Relaxed structures from a DFT study of an extra F atom in amorphous Ti42Si8N50

They can include metastable forms, forms that only their symmetry keeps from distorting, and reference structures, such as a clean host or a free molecule. Many lattices were held, and may come from another functional. Learned potentials proposed many of the starting structures, and made any amorphous part.

A cell of the glass with one added F atom (1 F, 60 N, 10 Si and 50 Ti atoms), relaxed in r2SCAN:
121
Lattice="10.8807 0.1885 0.086 0.1852 11.195 0.2842 0.0834 0.2838 10.9166" pbc="T T T"
N 0.981 0.804 0.232
N 8.45 1.457 0.191
Si 5.969 9.175 0.326
Ti 6.809 4.557 0.366
Ti 0.948 9.83 0.59
Ti 1.216 2.656 0.692
N 10.094 7.005 0.706
N 6.225 10.865 0.739
N 5.802 2.886 1.048
Ti 3.229 8.522 1.014
Ti 9.39 2.876 1.322
Si 4.866 6.563 1.27
N 8.378 4.555 1.628
N 3.131 6.53 1.56
Ti 0.973 6.9 1.561
N 5.344 8.194 1.64
N 3.051 3.348 1.693
N 3.899 0.384 1.754
N 10.128 10.32 1.786
Ti 9.21 8.261 2.014
Ti 8.472 11.301 2.031
N 0.248 3.034 2.317
N 2.013 9.36 2.322
N 5.417 5.494 2.423
Ti 6.927 2.944 2.617
N 7.568 9.539 2.599
Ti 4.039 1.991 2.806
Ti 3.256 4.924 2.75
N 8.595 1.834 2.868
Si 0.413 4.683 2.93
Ti 5.931 10.908 2.869
Si 8.409 5.268 3.216
N 8.127 6.958 3.191
N 10.83 7.625 3.212
Ti 0.282 9.608 3.322
Ti 6.445 8.089 3.363
Ti 3.217 10.46 3.381
N 0.264 0.421 3.737
N 5.756 1.498 3.704
Ti 10.186 2.329 3.979
N 7.163 4.398 4.093
N 9.846 4.819 4.133
N 1.722 5.055 4.109
Si 5.665 5.293 4.094
N 4.895 9.678 4.137
N 3.029 0.983 4.24
Si 8.3 9.82 4.247
N 4.386 4.133 4.389
Ti 7.661 1.056 4.514
Si 1.455 1.005 4.822
Ti 1.231 7.135 4.779
Ti 9.406 7.455 4.822
N 5.7 6.768 5.001
N 1.011 2.633 5.236
N 0.234 8.965 5.242
Ti 4.693 0.275 5.349
Ti 5.661 2.814 5.47
Ti 2.834 3.565 5.488
N 9.164 1.839 5.736
Ti 4.504 8.549 5.703
Ti 10.219 10.97 5.71
Ti 0.476 4.598 5.79
N 2.749 7.618 5.806
Ti 8.448 4.18 5.912
N 6.523 0.967 6.164
N 8.212 6.259 6.171
N 1.022 0.198 6.334
N 10.91 6.716 6.326
Ti 1.945 9.403 6.384
Si 6.643 6.903 6.494
N 4.088 2.087 6.602
N 6.733 3.887 6.62
Ti 7.394 10.107 6.588
N 6.185 8.563 6.838
Ti 10.778 2.213 6.991
N 3.776 9.975 7.038
N 2.137 4.569 7.118
Ti 10.246 8.579 7.112
Ti 2.822 0.579 7.35
N 10.047 4.082 7.425
N 9.303 10.362 7.434
Ti 8.234 1.025 7.474
Ti 1.813 6.713 7.642
Ti 9.579 6.01 7.768
Ti 5.596 1.302 7.972
Ti 3.388 3.255 8.142
N 6.16 6.328 8.071
N 1.086 8.656 8.051
Ti 5.325 9.71 8.328
N 1.754 2.121 8.461
Ti 6.556 4.254 8.476
Ti 11.107 10.76 8.48
N 9.946 1.433 8.633
N 9.001 7.823 8.58
N 6.982 10.789 8.589
N 7.182 2.285 8.739
Ti 0.752 4.096 8.685
N 3.446 7.217 8.679
N 4.596 4.512 9.039
N 0.322 5.963 9.11
Si 4.743 6.22 9.089
Ti 2.743 9.037 9.233
Ti 8.541 9.614 9.262
Ti 8.925 3.068 9.428
N 8.202 5.067 9.509
Ti 7.451 6.989 9.518
Si 1.788 0.705 9.564
N 4.583 1.953 9.725
Ti 11.002 8.093 9.86
F 2.322 4.107 10.19
N 10.245 9.998 10.191
N 4.56 9.539 10.279
Ti 10.074 0.739 10.506
N 7.345 8.682 10.505
Ti 6.589 1.811 10.612
N 10.609 3.77 10.58
Ti 9.771 5.582 10.717
N 5.563 6.359 10.664
Ti 4.315 3.527 10.828
N 1.736 8.332 10.828
Ti 4.285 11.509 11.003

A cell of the glass after its guest was taken out (60 N, 10 Si and 50 Ti atoms), relaxed in r2SCAN:
120
Lattice="10.8807 0.1885 0.086 0.1852 11.195 0.2842 0.0834 0.2838 10.9166" pbc="T T T"
N 8.455 1.51 0.181
N 0.779 0.771 0.252
Si 5.975 9.202 0.329
Ti 6.796 4.562 0.36
Ti 0.907 9.824 0.598
Ti 1.278 2.582 0.695
N 10.097 7.001 0.702
N 6.278 10.885 0.768
Ti 3.224 8.558 1.024
N 5.794 2.879 1.05
Ti 9.438 2.869 1.308
Si 4.87 6.594 1.271
N 3.019 3.397 1.639
N 8.381 4.527 1.618
N 3.134 6.562 1.557
Ti 0.975 6.903 1.559
N 5.344 8.226 1.643
N 3.872 0.435 1.721
N 10.068 10.26 1.785
Ti 9.205 8.243 2.015
Ti 8.411 11.281 2
N 0.266 3.028 2.329
N 1.992 9.384 2.321
N 5.415 5.523 2.423
Ti 6.95 2.921 2.605
N 7.549 9.523 2.643
Ti 3.242 4.954 2.742
Ti 4.054 2.045 2.803
N 8.61 1.813 2.851
Si 0.42 4.678 2.929
Ti 5.902 10.92 2.855
Si 8.405 5.251 3.203
N 8.112 6.939 3.186
N 10.83 7.615 3.213
Ti 0.259 9.601 3.319
Ti 6.436 8.071 3.362
Ti 3.198 10.513 3.36
N 0.288 0.409 3.73
N 5.763 1.495 3.694
Ti 10.201 2.315 3.968
N 7.159 4.381 4.086
N 9.842 4.833 4.131
N 1.725 5.057 4.115
Si 5.656 5.28 4.087
N 4.863 9.7 4.134
N 3.041 1.02 4.238
Si 8.316 9.795 4.261
N 4.381 4.106 4.357
Ti 7.674 1.044 4.502
Si 1.468 1.011 4.821
Ti 1.235 7.138 4.786
Ti 9.402 7.405 4.821
N 5.692 6.752 5.005
N 1.008 2.636 5.229
N 0.259 8.967 5.24
Ti 4.693 0.274 5.345
Ti 5.663 2.808 5.461
Ti 2.84 3.549 5.491
N 9.177 1.825 5.731
Ti 4.504 8.564 5.704
Ti 10.245 10.966 5.714
Ti 0.478 4.592 5.794
N 2.755 7.625 5.812
Ti 8.416 4.194 5.916
N 6.537 0.96 6.145
N 8.197 6.235 6.186
N 1.029 0.198 6.328
N 10.914 6.707 6.329
Ti 1.953 9.407 6.402
Si 6.622 6.88 6.505
N 4.09 2.078 6.612
N 6.709 3.895 6.628
Ti 7.397 10.088 6.588
N 6.182 8.546 6.847
Ti 10.806 2.199 6.996
N 3.782 9.991 7.042
N 2.155 4.563 7.12
Ti 10.254 8.563 7.095
Ti 2.808 0.595 7.368
N 10.072 4.071 7.447
N 9.314 10.343 7.431
Ti 8.247 1.012 7.466
Ti 1.835 6.696 7.657
Ti 9.589 6.01 7.778
Ti 5.616 1.299 7.954
N 6.131 6.295 8.076
N 1.086 8.653 8.051
Ti 3.408 3.242 8.181
Ti 5.328 9.707 8.329
N 1.703 2.115 8.448
Ti 6.535 4.244 8.506
Ti 11.102 10.774 8.471
N 9.952 1.421 8.626
N 9.008 7.81 8.579
N 6.984 10.789 8.58
N 7.217 2.29 8.708
Ti 0.774 4.077 8.699
N 3.456 7.251 8.688
N 0.363 5.961 9.11
Si 4.732 6.235 9.125
N 4.508 4.537 9.154
Ti 2.742 9.063 9.241
Ti 8.543 9.596 9.252
Ti 8.959 3.089 9.393
N 8.208 5.075 9.508
Ti 7.437 6.985 9.517
Si 1.815 0.787 9.66
N 4.675 1.954 9.664
Ti 11.009 8.088 9.852
N 10.251 9.97 10.173
N 4.56 9.578 10.29
Ti 9.986 0.694 10.471
N 7.338 8.694 10.495
Ti 6.611 1.83 10.589
N 10.71 3.796 10.595
Ti 4.103 0.356 10.692
Ti 9.792 5.573 10.721
N 5.594 6.41 10.671
N 1.74 8.349 10.829
Ti 4.264 3.449 10.851

A cell of the glass with one added F atom (1 F, 60 N, 10 Si and 50 Ti atoms), relaxed in r2SCAN:
121
Lattice="11.0318 0.0463 0.2321 0.0464 11.0283 -0.0141 0.2326 -0.0146 11.0968" pbc="T T T"
N 0.057 0.965 0.077
Ti 2.091 1.348 0.331
N 4.42 1.474 0.512
N 4.054 4.371 0.517
N 0.804 9.075 0.495
Ti 2.8 9.461 0.574
Ti 5.938 5.317 0.771
Ti 6.676 1.499 1.003
N 2.165 6.586 1.225
N 8.585 2.089 1.335
Si 8.686 5.962 1.303
Ti 10.611 2.637 1.505
N 9.333 7.636 1.489
N 1.579 2.923 1.575
Ti 2.569 4.52 1.639
Si 5.82 8.32 1.617
Ti 0.277 10.722 1.788
N 2.35 0.07 1.922
N 4.166 8.904 1.901
N 9.248 10.388 1.916
N 5.471 6.606 2.14
Ti 0.79 7.926 2.223
Ti 4.294 0.641 2.437
Ti 3.548 7.093 2.461
Si 8.72 8.877 2.519
F 5.842 3.924 2.671
N 6.307 0.936 2.811
N 6.975 8.806 2.878
Ti 8.768 0.998 3.059
Ti 1.772 1.736 3.103
Si 9.65 4.905 3.103
N 0.546 9.476 3.308
N 10.754 1.402 3.369
N 3.283 5.096 3.427
Ti 2.695 9.575 3.449
N 3.78 2.06 3.617
Ti 5.245 5.359 3.972
N 2.531 7.703 3.965
N 4.388 10.354 4.035
Ti 5.659 2.495 4.203
N 9.045 8.195 4.166
Si 8.227 3.463 4.268
Ti 6.294 10.668 4.329
Si 10.233 6.79 4.392
Si 7.312 7.919 4.35
Ti 1.928 5.957 4.611
Ti 0.657 10.957 4.584
N 8.207 0.165 4.672
N 6.599 6.451 4.811
Ti 2.982 3.379 4.971
N 0.93 4.231 5.009
N 1.737 1.63 5.28
Ti 3.53 0.558 5.415
N 5.031 3.958 5.533
N 2.084 9.903 5.546
Ti 10.92 2.682 5.63
N 6.88 9.035 5.603
N 5.713 1.017 5.694
N 8.899 3.342 5.894
Ti 8.866 9.861 5.906
Ti 7.699 1.531 6.111
N 10.394 0.119 6.192
Ti 7 4.64 6.219
Ti 2.979 8.201 6.16
N 2.303 6.322 6.49
Ti 6.256 7.331 6.646
Si 9.847 6.82 6.745
Ti 4.064 5.247 6.812
Ti 4.925 2.451 7.022
Ti 1.144 4.557 6.953
N 8.177 6.406 6.974
Ti 0.678 9.776 7.021
N 10.055 8.544 7.08
N 2.949 3.589 7.183
N 4.636 8.415 7.29
N 3.606 0.75 7.439
Ti 1.913 1.803 7.407
Ti 6.29 9.909 7.36
N 8.088 10.85 7.542
N 6.946 2.747 7.632
N 11.041 2.823 7.632
N 5.819 5.626 7.69
N 10.841 5.917 7.845
Ti 9.027 3.263 7.871
Ti 9.849 0.671 8.002
N 1.983 8.698 8.035
N 0.779 0.321 8.257
Ti 1.559 6.852 8.291
Ti 3.696 9.663 8.634
N 6.871 8.419 8.678
Ti 8.888 8.975 8.662
Ti 7.72 6.456 8.897
N 5.519 10.857 8.948
Ti 7.211 1.007 8.98
Ti 6.425 4.15 8.989
Ti 4.903 7.092 9.093
N 4.793 2.995 9.237
Ti 3.014 4.019 9.253
N 8.466 4.614 9.262
N 3.18 6.095 9.302
Ti 3.985 1.144 9.358
N 9.14 1.852 9.53
Ti 0.225 2.304 9.507
N 2.215 2.292 9.567
N 9.25 7.297 9.63
Ti 10.31 5.429 9.793
N 10.002 9.892 9.897
Ti 0.877 10.426 10.001
N 0.695 6.681 10.145
N 6.179 6.071 10.202
N 4.382 8.641 10.183
Ti 6.207 9.494 10.228
N 2.854 10.771 10.179
Si 2.113 5.954 10.747
Ti 8.695 3.319 10.794
N 7.279 0.073 10.888
Ti 10.43 8.122 10.921
Si 5.014 2.985 10.993
N 10.628 3.819 10.964
Ti 9.314 0.401 11.139
N 6.689 3.331 11.097

A cell of the glass after its guest was taken out (60 N, 10 Si and 50 Ti atoms), relaxed in r2SCAN:
120
Lattice="11.0318 0.0463 0.2321 0.0464 11.0283 -0.0141 0.2326 -0.0146 11.0968" pbc="T T T"
N 0.057 0.951 0.07
Ti 2.085 1.339 0.325
N 4.413 1.478 0.492
N 0.821 9.066 0.49
Ti 2.817 9.459 0.575
N 4.179 4.375 0.762
Ti 6.011 5.338 0.78
Ti 6.693 1.513 1.013
N 2.177 6.574 1.237
N 8.603 2.078 1.32
Si 8.728 5.968 1.309
Ti 10.616 2.647 1.488
N 9.387 7.636 1.513
N 1.591 2.913 1.557
Si 5.843 8.273 1.631
Ti 2.587 4.51 1.693
Ti 0.29 10.725 1.783
N 2.366 0.063 1.913
N 4.188 8.869 1.894
N 9.251 10.389 1.917
N 5.484 6.562 2.209
Ti 0.799 7.92 2.216
Ti 4.302 0.657 2.43
Ti 3.554 7.082 2.474
Si 8.741 8.875 2.527
N 6.3 0.937 2.805
N 6.996 8.784 2.878
Ti 8.777 0.999 3.058
Ti 1.778 1.731 3.093
Si 9.667 4.867 3.098
N 0.552 9.475 3.295
N 10.75 1.405 3.372
Ti 2.707 9.576 3.438
N 3.266 5.11 3.492
N 3.786 2.091 3.584
Ti 5.254 5.354 3.999
N 2.531 7.71 3.968
N 4.39 10.361 4.022
Ti 5.645 2.475 4.227
Si 8.09 3.508 4.179
N 9.063 8.195 4.175
Ti 6.296 10.652 4.338
Si 10.23 6.773 4.393
Si 7.333 7.902 4.355
Ti 1.891 5.983 4.615
Ti 0.676 10.949 4.577
N 8.199 0.179 4.669
N 6.652 6.426 4.829
Ti 2.979 3.397 4.959
N 0.904 4.235 4.996
N 1.738 1.636 5.254
Ti 3.535 0.557 5.414
N 5.016 3.969 5.545
N 2.089 9.904 5.548
Ti 10.878 2.689 5.553
N 6.885 9.032 5.597
N 5.694 1.028 5.688
N 8.831 3.379 5.829
Ti 8.865 9.868 5.903
Ti 7.68 1.573 6.077
N 10.395 0.112 6.16
Ti 6.959 4.643 6.234
Ti 2.97 8.211 6.171
N 2.292 6.326 6.486
Ti 6.273 7.334 6.644
Si 9.842 6.828 6.748
Ti 1.104 4.541 6.938
Ti 4.046 5.266 6.855
Ti 4.909 2.459 7.027
N 8.175 6.423 6.997
Ti 0.664 9.78 7.024
N 2.926 3.572 7.142
N 10.051 8.553 7.083
N 4.633 8.415 7.28
N 3.596 0.757 7.443
Ti 1.891 1.787 7.372
Ti 6.289 9.907 7.359
N 8.088 10.857 7.536
N 6.923 2.75 7.645
N 11.006 2.813 7.573
N 5.817 5.636 7.701
Ti 9.002 3.292 7.821
N 10.839 5.921 7.843
Ti 9.839 0.724 7.93
N 1.969 8.704 8.054
N 0.746 0.337 8.259
Ti 1.567 6.844 8.302
Ti 3.697 9.677 8.635
N 6.876 8.425 8.684
Ti 8.896 8.977 8.678
Ti 7.721 6.461 8.91
N 5.515 10.864 8.943
Ti 7.211 1.002 8.973
Ti 6.41 4.167 9.01
Ti 4.901 7.093 9.088
Ti 2.955 3.995 9.153
N 4.758 3.066 9.306
N 8.459 4.613 9.265
N 3.192 6.067 9.299
Ti 3.995 1.168 9.374
N 9.137 1.847 9.499
Ti 0.218 2.265 9.486
N 2.204 2.277 9.556
N 9.26 7.294 9.632
Ti 10.311 5.42 9.787
N 10.012 9.865 9.926
Ti 0.891 10.403 9.989
N 6.158 6.075 10.205
N 0.715 6.645 10.153
N 4.386 8.646 10.178
Ti 6.207 9.499 10.229
N 2.86 10.774 10.171
Ti 8.704 3.299 10.768
Si 2.137 5.917 10.762
N 7.274 0.078 10.888
N 10.625 3.809 10.948
Ti 10.455 8.096 10.926
Ti 9.313 0.376 11.14
Si 5.015 3.021 11.057
N 6.706 3.355 11.151

A cell of the glass with one added F atom (1 F, 60 N, 10 Si and 50 Ti atoms), relaxed in r2SCAN:
121
Lattice="10.9199 -0.0631 -0.1661 -0.0587 11.1016 -0.22 -0.1709 -0.229 10.987" pbc="T T T"
Ti 4.499 0.029 -0.058
N 7.614 5.729 0.009
N 8.045 8.729 0.031
Ti 0.687 3.622 0.189
Ti 1.053 6.603 0.164
Ti 9.374 10.226 0.367
N 6.563 0.427 0.552
N 10.153 6.672 0.689
N 4.293 9.418 0.822
Ti 6.369 9.532 0.88
N 0.322 9.978 0.942
Ti 3.316 5.062 0.961
N 9.695 3.719 1.13
Ti 7.51 3.879 1.062
Ti 2.092 0.074 1.23
Ti 5.914 5.946 1.206
Ti 8.333 7.157 1.198
N 4.952 3.55 1.349
N 9.502 0.803 1.42
N 2.138 7.868 1.387
N 1.345 5.087 1.565
N 3.92 0.845 1.725
Ti 3.041 2.559 1.716
N 6.351 7.77 1.91
Ti 5.744 1.555 2.048
Ti 4.129 7.813 1.964
N 1.282 1.732 2.11
Si 9.384 2.346 2.103
Ti 10.453 5.297 2.205
Si 1.016 8.882 2.164
N 7.696 2.291 2.505
N 6.872 4.903 2.641
N 4.079 5.885 2.659
Ti 8.052 0.123 2.783
Ti 4.139 10.418 2.791
N 6.125 10.686 2.831
Ti 0.091 0.371 2.963
N 1.873 10.199 2.978
Ti 5.044 4.162 3.285
N 9.328 6.875 3.256
N 9.29 9.987 3.288
Ti 2.18 5.164 3.401
Si 10.141 8.462 3.501
N 3.081 3.374 3.563
N 10.08 2.074 3.67
Ti 6.317 8.786 3.68
N 4.29 8.599 3.751
N 5.657 2.348 4.047
Ti 7.782 5.763 4.046
Ti 1.214 2.616 4.117
Si 7.442 2.595 4.273
N 0.375 4.575 4.266
Ti 4.353 6.715 4.543
N 6.366 6.997 4.593
Si 2.112 10.673 4.642
N 3.784 0.209 4.856
N 2.188 6.377 4.907
Ti 5.836 0.543 4.977
N 0.728 0.5 5.139
Ti 10.579 6.4 5.066
Ti 9.459 0.702 5.211
Ti 9.778 3.56 5.177
Ti 4.052 2.716 5.443
N 4.779 4.627 5.578
N 6.377 9.768 5.595
Ti 4.279 9.387 5.679
N 2.147 2.828 5.912
N 2.157 9.466 5.906
Si 6.564 4.442 6.008
F 8.593 7.14 5.99
Ti 1.424 4.627 6.171
Ti 0.007 9.459 6.271
Ti 2.304 7.428 6.422
Ti 6.377 7.603 6.416
N 9.09 10.228 6.379
N 4.369 7.529 6.459
N 5.328 1.733 6.679
N 10.466 4.94 6.672
N 9.816 2.005 6.754
N 0.282 7.693 6.762
Ti 0.983 1.571 6.908
Si 7.436 10.234 6.919
Ti 7.752 2.386 7.113
Ti 8.576 5.474 7.235
Ti 4.436 5.707 7.264
N 6.518 5.779 7.361
N 2.28 5.794 7.593
N 4.46 10.214 7.633
N 2.715 1.061 7.808
N 0.48 10.618 7.85
Si 4.453 0.879 7.858
Ti 2.389 10.267 7.857
N 6.894 8.91 8.043
N 7.557 0.583 8.15
Ti 9.705 0.372 8.221
Ti 10.351 3.382 8.21
Ti 0.27 6.427 8.32
N 8.464 3.95 8.557
N 9.227 6.675 8.71
Si 5.293 9.199 8.85
N 4.512 4.628 8.974
Ti 2.385 4.592 9.186
N 4.42 7.722 9.199
Ti 8.392 8.36 9.197
Ti 6.647 4.705 9.292
N 9.397 10.01 9.437
N 4.73 1.278 9.516
N 0.187 1.913 9.527
Ti 2.044 1.445 9.747
N 0.932 7.853 9.668
N 0.316 4.832 9.77
Ti 0.463 9.682 9.752
Ti 6.658 1.101 9.889
Si 4.493 6.191 10.038
N 2.333 10.45 9.98
Ti 9.263 5.271 10.119
N 6.698 2.948 10.289
Ti 4.647 3.117 10.35
N 2.788 6.072 10.413
Ti 2.804 8.318 10.441
N 2.533 3.132 10.758

A cell of the glass after its guest was taken out (60 N, 10 Si and 50 Ti atoms), relaxed in r2SCAN:
120
Lattice="10.9199 -0.0631 -0.1661 -0.0587 11.1016 -0.22 -0.1709 -0.229 10.987" pbc="T T T"
Ti 4.499 0.033 -0.049
N 7.622 5.742 0.007
N 8.04 8.732 0.023
Ti 1.056 6.598 0.145
Ti 0.671 3.636 0.167
Ti 9.378 10.218 0.365
N 6.561 0.43 0.563
N 10.161 6.683 0.674
N 4.291 9.422 0.834
Ti 6.371 9.533 0.886
N 0.323 9.966 0.945
Ti 3.328 5.067 0.96
N 9.71 3.711 1.125
Ti 7.546 3.899 1.065
Ti 2.096 0.063 1.232
Ti 5.926 5.96 1.203
Ti 8.352 7.166 1.197
N 9.506 0.797 1.417
N 4.925 3.536 1.351
N 2.145 7.86 1.387
N 1.348 5.084 1.557
N 3.918 0.851 1.737
Ti 3.028 2.56 1.716
N 6.365 7.775 1.933
Ti 4.133 7.816 1.977
Ti 5.74 1.564 2.051
N 1.281 1.713 2.118
Si 9.393 2.34 2.1
Ti 10.452 5.296 2.204
Si 1.018 8.87 2.168
N 7.704 2.295 2.501
N 6.856 4.887 2.629
N 4.088 5.886 2.663
Ti 8.049 0.126 2.771
Ti 4.142 10.421 2.799
N 6.124 10.696 2.84
Ti 0.094 0.363 2.966
N 1.878 10.187 2.981
Ti 5.055 4.169 3.286
N 9.348 6.875 3.256
N 9.268 9.979 3.283
Ti 2.194 5.158 3.391
Si 10.138 8.469 3.523
N 3.077 3.369 3.567
N 10.082 2.066 3.67
Ti 6.341 8.804 3.687
N 4.31 8.6 3.761
N 5.661 2.352 4.044
Ti 7.784 5.792 4.026
Ti 1.218 2.605 4.125
Si 7.445 2.591 4.268
N 0.391 4.566 4.266
Ti 4.384 6.709 4.548
Si 2.104 10.665 4.645
N 6.449 7.044 4.652
N 3.775 0.21 4.864
N 2.221 6.364 4.897
Ti 5.84 0.548 4.984
Ti 10.588 6.339 5.049
N 0.722 0.491 5.137
Ti 9.438 0.693 5.21
Ti 9.784 3.528 5.177
Ti 4.061 2.72 5.442
N 4.79 4.643 5.568
N 6.356 9.784 5.613
Ti 4.265 9.4 5.676
N 2.16 2.814 5.927
N 2.147 9.456 5.91
Si 6.576 4.472 5.976
Ti 1.442 4.612 6.16
Ti -0.021 9.439 6.263
Ti 2.294 7.42 6.407
N 9.074 10.209 6.39
N 4.354 7.53 6.463
Ti 6.329 7.651 6.467
N 5.326 1.742 6.689
N 10.461 4.926 6.658
N 0.238 7.659 6.714
N 9.814 1.991 6.75
Ti 0.978 1.556 6.902
Si 7.422 10.255 6.927
Ti 7.739 2.372 7.085
Ti 8.55 5.441 7.244
Ti 4.435 5.702 7.263
N 6.522 5.813 7.369
N 2.277 5.789 7.586
N 4.446 10.22 7.637
N 2.706 1.062 7.821
N 0.472 10.618 7.845
Si 4.445 0.886 7.865
Ti 2.381 10.266 7.862
N 6.88 8.937 8.061
Ti 9.703 0.372 8.221
N 7.557 0.593 8.164
Ti 10.347 3.381 8.203
Ti 0.255 6.417 8.301
N 8.457 3.952 8.542
N 9.215 6.687 8.656
Si 5.277 9.217 8.867
N 4.511 4.62 8.965
Ti 2.391 4.594 9.178
N 4.425 7.728 9.21
Ti 8.388 8.364 9.185
Ti 6.637 4.713 9.306
N 9.4 10.007 9.437
N 4.732 1.284 9.521
N 0.181 1.92 9.534
N 0.943 7.85 9.646
Ti 0.463 9.673 9.747
Ti 2.036 1.443 9.754
N 0.313 4.841 9.752
Ti 6.66 1.109 9.9
Si 4.499 6.19 10.039
N 2.329 10.446 9.983
Ti 9.263 5.287 10.109
N 6.702 2.952 10.31
Ti 4.652 3.122 10.354
N 2.795 6.069 10.405
Ti 2.809 8.315 10.446
N 2.523 3.132 10.752
